Relaxed structures: Zn3Lu on amorphous SiO2

The learned potential PET-MAD made the oxide and the electrode by melting and quenching. DFT then relaxed the atoms toward forces of 0.1 eV/Å.

A periodic stack of oxide and electrode (Lu16O68Si34Zn49), relaxed in r2SCAN:
167
Lattice="10.5 0 0 0 10.5 0 0 0 24.7753" pbc="T T T"
Si 6.815 5 0.331
O 9.158 2.653 0.466
Si 3.977 5.979 0.544
O 5.629 9.663 0.551
O 3.093 4.61 0.705
O 8.171 9.897 0.755
Si 4.316 0.111 0.873
O 5.473 5.592 0.93
O 0.801 5.617 1.104
Si 0.465 7.202 1.07
O 9.343 7.292 1.113
O 3.094 9.607 1.194
O 1.07 2.912 1.36
O 7.93 4.97 1.503
Si 1.738 4.394 1.581
O 3.491 7.024 1.651
Si 10.075 2.356 1.764
O 4.385 1.189 2.093
Si 8.525 6.33 2.144
O 9.938 0.762 2.165
O 1.232 8.057 2.227
Si 2.835 8.382 2.214
Si 8.462 10.495 2.253
O 7.484 1.24 2.59
O 7.281 7.103 2.816
O 9.555 3.302 2.962
O 1.981 4.477 3.189
O 9.671 6.051 3.238
O 5.821 3.094 3.366
Si 4.624 1.939 3.524
O 8.189 9.42 3.464
O 3.536 8.791 3.602
Si 6.932 1.982 3.92
Si 7.429 8.083 4.103
O 3.236 2.433 4.211
O 5.664 1.04 4.486
Si 2.049 3.523 4.495
Si 9.546 3.29 4.582
O 5.922 8.23 4.721
Si 9.712 6.248 4.841
O 8.181 2.402 4.891
O 0.61 2.796 4.89
Si 4.271 8.289 4.981
O 8.517 7.354 5.135
O 9.356 4.717 5.338
O 0.732 6.619 5.253
O 3.496 6.863 5.294
O 2.304 4.514 5.791
Si 2.159 6.25 6.072
O 3.952 9.346 6.158
Zn 5.54 0.067 7.18
Lu 2.561 9.581 7.764
Lu 1.637 3.72 7.934
Zn 4.064 1.902 8.179
Zn 1.814 6.751 8.33
Zn 10.165 1.213 8.418
Zn 7.961 7.184 8.473
Zn 5.106 4.104 8.746
Zn 10.344 8.226 8.69
Zn 8.511 9.891 8.903
Zn 6.201 8.897 8.986
Lu 6.926 1.855 9.061
Zn 7.493 4.737 9.343
Zn 9.937 5.772 9.259
Zn 2.023 1.253 9.456
Zn 9.618 3.272 9.464
Zn 5.762 6.508 9.596
Zn 3.292 5.508 9.761
Zn 3.77 8.035 9.796
Zn 4.493 10.484 9.873
Zn 0.201 10.099 10.347
Zn 3.209 3.183 10.452
Zn 1.032 4.594 10.729
Zn 1.301 7.515 10.745
Zn 6.794 10.313 11.025
Lu 8.403 7.721 11.138
Zn 8.887 1.166 11.255
Zn 2.509 9.818 11.324
Zn 5.495 3.884 11.357
Zn 4.293 6.451 11.76
Zn 4.033 1.352 11.895
Lu 8.578 4.144 11.999
Lu 0.997 1.979 12.12
Zn 6.536 6.13 12.489
Zn 0.109 6.259 12.599
Lu 5.022 9.014 12.872
Zn 2.528 7.555 13.131
Lu 6.615 1.676 13.2
Lu 0.138 9.26 13.169
Lu 2.716 4.622 13.283
Zn 7.774 9.559 13.318
Zn 2.707 0.11 13.933
Zn 9.308 1.543 14.042
Zn 5.712 4.37 14.095
Zn 4.03 2.233 14.326
Zn 10.428 4.2 14.355
Lu 8.375 6.889 14.429
Zn 4.63 6.532 14.598
Zn 7.949 3.719 15.038
Zn 0.955 6.635 14.978
Zn 1.72 2.488 15.186
Zn 5.098 0.148 15.296
Zn 0.655 0.359 15.493
Zn 5.959 8.277 15.671
Lu 2.878 8.588 15.929
Zn 5.883 2.555 16.052
Zn 3.884 4.156 16.058
Zn 10.411 8.616 16.08
Lu 7.909 10.321 16.054
Zn 1.428 4.572 16.42
Zn 9.24 5.196 16.628
Lu 9.746 2.434 16.903
Lu 6.254 5.544 16.932
Zn 8.342 7.673 17.167
O 8.045 0.915 17.889
Lu 0.615 6.626 18.09
O 9.81 1.914 19.178
Si 7.412 8.096 19.326
Si 8.221 1.38 19.404
O 2.039 1.799 19.51
O 6.644 6.59 19.502
O 4.737 2.283 19.694
O 7.335 2.704 19.741
O 1.496 5.8 20.09
Si 0.569 1.939 20.181
O 6.33 9.179 20.157
Si 3.339 2.086 20.453
Si 5.951 2.984 20.513
O 8.119 0.449 20.726
O 5.66 4.564 20.657
O 8.435 8.303 20.713
O 0.426 3.402 20.911
Si 6.511 5.899 20.964
O 2.988 3.546 21.13
Si 1.642 4.421 21.13
O 0.416 0.706 21.181
O 3.401 7.17 21.31
Si 7.493 9.528 21.28
Si 1.875 6.755 21.438
O 3.53 0.931 21.563
O 7.948 5.422 21.562
O 0.98 8.026 21.766
O 5.899 2.361 22.015
O 5.823 6.938 22.013
O 1.653 5.437 22.407
Si 4.41 7.518 22.536
Si 0.503 0.463 22.767
O 8.334 2.474 22.761
O 4.269 9.125 22.761
Si 3.472 0.041 22.907
O 9.411 7.133 22.941
O 7.177 9.541 22.911
Si 8.645 5.75 22.989
Si 0.049 8.218 23.105
O 9.982 9.747 23.125
O 1.904 10.312 23.188
Si 6.819 2.425 23.33
O 0.302 1.936 23.421
O 9.658 4.54 23.437
Si 9.552 2.94 23.705
O 3.951 6.689 23.853
O 7.448 6.014 24.029
O 3.998 0.837 24.218
O 6.696 1.168 24.282
O 6.477 3.661 24.293
O 0.913 7.854 24.421
Si 6.956 10.102 24.46

A periodic stack of oxide and electrode (Lu16O68Si34Zn49), relaxed in r2SCAN:
167
Lattice="10.5 0 0 0 10.5 0 0 0 26.8825" pbc="T T T"
O 4.034 3.059 0.066
O 0.359 5.486 0.081
Si 7.249 9.113 0.196
O 6.804 7.554 0.383
O 2.071 7.393 0.546
O 5.234 5.366 0.74
Si 3.257 8.441 0.875
Si 4.948 3.827 1.138
O 9.09 3.925 1.222
O 6.417 3.14 1.259
Si 0.025 4.669 1.425
Si 5.796 6.749 1.365
O 4.508 7.701 1.59
O 1.302 3.712 1.716
O 7.576 9.707 1.657
O 2.799 9.587 1.902
Si 7.866 3.187 1.999
O 8.361 1.68 2.22
O 3.971 3.723 2.446
O 2.354 1.554 2.615
Si 2.453 3.157 2.703
O 10.371 5.643 2.708
O 6.605 6.372 2.732
Si 8.178 0.185 2.773
Si 2.66 0.066 3.153
O 9.617 10.091 3.172
O 7.586 3.964 3.402
Si 7.197 5.442 3.927
O 3.975 0.188 4.099
O 7.223 0.266 4.073
O 0.009 7.795 4.129
O 1.524 9.954 4.118
O 2.136 3.635 4.218
Si 10.128 6.244 4.177
Si 0.036 9.381 4.283
O 8.553 6.074 4.569
O 4.721 7.605 4.788
O 6.001 5.278 5.044
O 0.658 5.554 5.245
O 0.117 1.81 5.294
Si 1.948 4.615 5.474
Si 4.765 6.165 5.568
Si 6.902 0.294 5.651
Si 4.038 0.474 5.698
O 3.352 5.411 5.723
O 9.996 9.754 5.769
O 5.522 1.119 5.948
O 2.773 1.36 6.15
Si 5.161 8.469 6.135
O 6.585 9.228 6.056
Si 9.779 0.763 6.302
O 8.176 0.96 6.436
Si 1.325 2.01 6.419
O 4.008 9.536 6.474
O 1.643 3.59 6.744
O 5.189 7.006 6.999
O 0.367 1.17 7.513
Zn 10.397 5.304 9.006
Lu 5.743 6.624 9.173
Zn 0.42 7.667 9.472
Zn 5.605 0.897 9.643
Zn 7.206 9.394 9.585
Lu 2.296 3.587 9.653
Zn 8.101 4.604 9.67
Zn 0.602 0.777 9.812
Zn 8.503 7.087 9.831
Zn 2.71 6.543 9.881
Zn 3.157 0.787 9.985
Zn 8.3 1.257 10.135
Zn 4.635 9.101 10.153
Zn 6.347 3.137 10.447
Zn 2.004 9.144 10.475
Zn 10.161 3.003 10.566
Zn 4.498 4.8 10.896
Lu 9.537 9.332 11.369
Zn 4.189 2.349 11.6
Lu 0.214 5.687 11.707
Zn 6.624 8.198 11.688
Zn 6.885 5.746 11.759
Zn 8.275 3.481 12.147
Zn 3.601 10 12.31
Lu 6.539 0.769 12.357
Lu 3.905 7.092 12.388
Lu 1.622 1.509 12.489
Zn 9.349 1.361 12.617
Zn 2.595 4.34 12.687
Zn 1.385 8.667 12.963
Lu 5.709 3.869 13.727
Zn 8.523 5.33 13.682
Zn 7.838 9.17 13.683
Zn 9.697 7.554 13.792
Zn 5.339 9.109 13.757
Zn 4.268 1.263 14.122
Zn 1.643 6.433 14.279
Zn 8.092 2.255 14.615
Lu 0.238 3.697 14.556
Lu 10.08 10.297 14.854
Lu 6.548 6.934 15.025
Zn 3.178 3.381 15.077
Zn 3.889 5.809 15.32
Lu 3.037 9.061 15.27
Zn 1.867 1.211 15.488
Lu 6.454 0.207 15.793
Zn 9.722 6.088 15.949
Zn 7.876 4.397 15.988
Zn 8.657 8.354 16.375
Zn 1.64 5.474 16.727
Zn 0.592 8.046 16.704
Zn 10.232 1.828 16.822
Zn 3.87 1.343 16.956
Lu 5.284 3.944 17.173
Zn 7.868 2.31 17.289
Zn 1.967 3.054 17.273
Zn 7.53 6.313 17.622
Zn 5.106 6.989 17.552
Zn 4.492 9.416 17.687
Zn 2.73 7.487 17.751
Zn 8.795 10.435 17.803
Zn 6.878 8.83 18.054
Zn 6.037 0.951 18.346
Lu 9.914 4.328 18.262
Lu 1.611 10.466 18.271
O 8.34 5.492 19.265
Si 9.902 9.143 19.587
O 9.884 7.515 19.871
O 2.218 0.559 20.175
Si 9.16 6.221 20.436
O 0.703 2.675 20.645
O 10.377 5.099 20.656
O 9.567 9.642 21.143
Si 1.666 1.491 21.309
Si 0.001 3.777 21.593
O 8.39 6.432 21.82
O 9.025 3.292 21.955
O 2.768 2.372 22.169
O 0.724 0.744 22.438
O 6.551 2.755 22.487
Si 9.856 10.375 22.524
O 6.221 7.607 22.713
O 8.574 0.834 22.841
Si 8.105 2.346 22.876
O 3.413 7.536 22.906
O 0.852 3.993 22.953
O 3.287 4.89 23.109
Si 7.457 6.628 23.104
Si 2.392 3.538 23.227
O 6.797 5.244 23.585
Si 4.886 7.884 23.571
O 9.915 9.354 23.78
Si 6.532 3.692 23.856
Si 3.25 6.263 23.962
O 5.014 9.368 24.156
O 8.35 7.263 24.294
O 7.933 2.992 24.395
O 2.622 2.983 24.732
O 5.228 3.455 24.735
O 4.658 6.695 24.721
Si 9.322 8.395 24.925
O 2.036 6.208 25.017
O 4.254 1.03 25.322
Si 4.035 2.606 25.411
Si 4.73 10.034 25.594
O 0.071 7.75 25.703
O 8.482 9.206 26.053
Si 1.146 6.716 26.275
O 3.608 9.164 26.358
O 6.056 10.031 26.502

A periodic stack of oxide and electrode (Lu16O68Si34Zn49), relaxed in r2SCAN:
167
Lattice="10.5 0 0 0 10.5 0 0 0 27.4478" pbc="T T T"
O 5.133 1.5 0.146
O 8.192 8.442 0.633
Si 9.617 7.669 0.84
O 3.023 0.36 1.127
Si 6.722 8.906 1.108
Si 5.713 1.345 1.64
O 10.495 8.788 1.566
O 6.526 10.444 1.724
O 9.827 6.327 1.779
O 6.327 2.771 2.23
O 6.44 7.785 2.215
O 0.924 0.463 2.404
O 1.927 6.078 2.47
O 4.068 4.414 2.603
Si 2.533 0.772 2.654
O 4.399 1.619 2.718
Si 10.455 9.782 2.808
Si 0.372 5.71 2.881
O 0.296 4.09 3.026
Si 4.966 3.168 3.115
Si 3.293 5.71 3.272
O 8.988 10.375 3.283
O 2.128 2.218 3.388
O 4.361 6.914 3.397
Si 5.883 7.406 3.644
O 3.063 10.126 3.727
Si 0.764 2.877 4.014
O 0.508 9.004 4.11
O 9.909 2.038 4.367
O 0.014 6.266 4.364
O 6.782 6.3 4.438
O 6.027 8.758 4.544
Si 8.919 0.783 4.647
O 5.207 3.403 4.678
O 2.821 5.434 4.785
O 7.369 1.187 5.055
Si 3.338 10.093 5.327
O 4.516 0.749 5.471
O 1.32 3.368 5.464
Si 0.432 9.397 5.677
O 9.601 10.373 5.857
Si 6.03 1.035 6.018
Si 2.208 4.592 6.013
Si 7.134 6.153 6.041
Si 10.336 6.444 5.96
O 1.849 10.151 6.029
O 4.072 8.837 6.117
Si 5.7 8.752 6.139
Si 5.158 3.748 6.281
O 8.752 6.071 6.267
O 0.148 7.978 6.408
O 6.257 4.896 6.563
O 3.61 4.08 6.745
O 1.02 5.534 6.743
O 6.46 7.478 6.777
O 6.389 10.111 6.824
O 5.79 2.365 6.928
Lu 8.127 9.975 8.629
Zn 0.178 0.559 9.33
Zn 9.06 2.676 9.259
Zn 4.993 1.785 9.474
Lu 0.289 5.296 9.648
Zn 10.485 8.598 9.715
Zn 8.482 7.254 9.8
Zn 2.547 1.079 9.852
Zn 7.653 4.854 9.93
Zn 2.392 7.894 10.028
Zn 2.911 3.49 10.232
Zn 3.969 9.701 10.448
Lu 5.653 7.276 10.562
Zn 5.275 4.366 10.699
Zn 3.133 5.789 10.715
Zn 6.349 10.243 10.68
Zn 6.992 2.498 10.773
Zn 0.77 2.463 10.905
Zn 8.947 0.866 11.111
Zn 9.232 3.58 11.751
Zn 0.454 7.245 11.853
Lu 1.437 10.02 11.918
Zn 8.703 5.979 12.023
Lu 4.359 1.763 12.116
Lu 8.492 8.848 12.358
Lu 1.369 4.627 12.793
Zn 5.267 9.314 12.835
Zn 7.08 0.97 12.902
Zn 2.797 7.546 12.912
Zn 4.393 5.599 12.961
Zn 6.515 6.955 13.364
Lu 6.826 3.94 13.551
Lu 9.886 1.45 13.822
Zn 2.31 1.492 14.032
Zn 3.231 9.619 14.36
Zn 3.828 3.597 14.514
Zn 8.86 6.514 14.488
Zn 9.608 4.137 14.728
Lu 0.447 8.453 14.793
Zn 7.936 9.981 14.828
Zn 2.64 6.046 14.981
Lu 5.268 1.051 15.09
Zn 5.599 8.584 15.18
Zn 1.49 3.507 15.35
Zn 5.437 5.942 15.442
Zn 7.987 2.306 15.91
Zn 5.511 3.601 16.363
Zn 7.794 4.92 16.364
Zn 9.629 0.081 16.515
Zn 2.663 8.046 16.64
Lu 1.975 0.544 16.765
Lu 7.901 7.852 16.846
Zn 10.332 2.633 16.98
Lu 0.331 5.705 17.055
Zn 7.053 0.155 17.156
Zn 3.498 5.342 17.245
Zn 4.632 9.794 17.263
Zn 5.002 7.364 17.474
Zn 0.269 8.678 17.686
Zn 2.266 3.282 17.805
Zn 4.31 1.927 17.878
Zn 6.731 2.409 18.192
Zn 8.754 3.922 18.44
Lu 6.012 5.037 18.874
Lu 9.132 1.017 19.163
Si 0.465 8.928 20.05
O 8.043 10.299 20.391
O 0.413 0.151 20.491
O 7.137 7.787 20.761
O 1.887 8.554 20.815
O 9.75 8.378 21.064
O 5.457 5.683 21.176
O 2.895 6.162 21.248
Si 8.234 8.968 21.22
O 4.521 8.153 21.443
Si 5.878 7.276 21.618
O 1.336 2.232 21.71
Si 2.941 7.743 21.67
O 3.563 3.694 21.863
Si 4.02 5.234 21.941
Si 0.764 0.738 21.961
Si 2.209 3.215 22.645
O 7.922 9.226 22.814
O 10.005 0.648 23.042
O 1.706 10.339 22.985
O 1.344 4.52 23.108
O 6.323 7.242 23.179
O 2.683 7.762 23.291
O 4.209 5.665 23.5
O 2.595 2.431 24.011
Si 7.177 8.387 23.958
Si 0.492 10.352 24.123
Si 3.373 6.768 24.379
Si 1.031 5.047 24.624
O 10.306 6.111 24.565
O 0.077 8.896 24.686
O 6.148 9.294 24.835
O 8.254 7.704 24.956
O 2.282 5.907 25.209
Si 9.838 7.532 25.222
O 0.819 0.911 25.321
Si 1.719 2.276 25.374
O 0.863 3.674 25.52
O 4.228 7.615 25.451
Si 4.982 8.97 25.914
O 3.918 10.191 26.109
O 2.756 2.068 26.591
O 10.139 7.356 26.803
Si 3.669 0.881 27.189
O 5.672 8.741 27.358
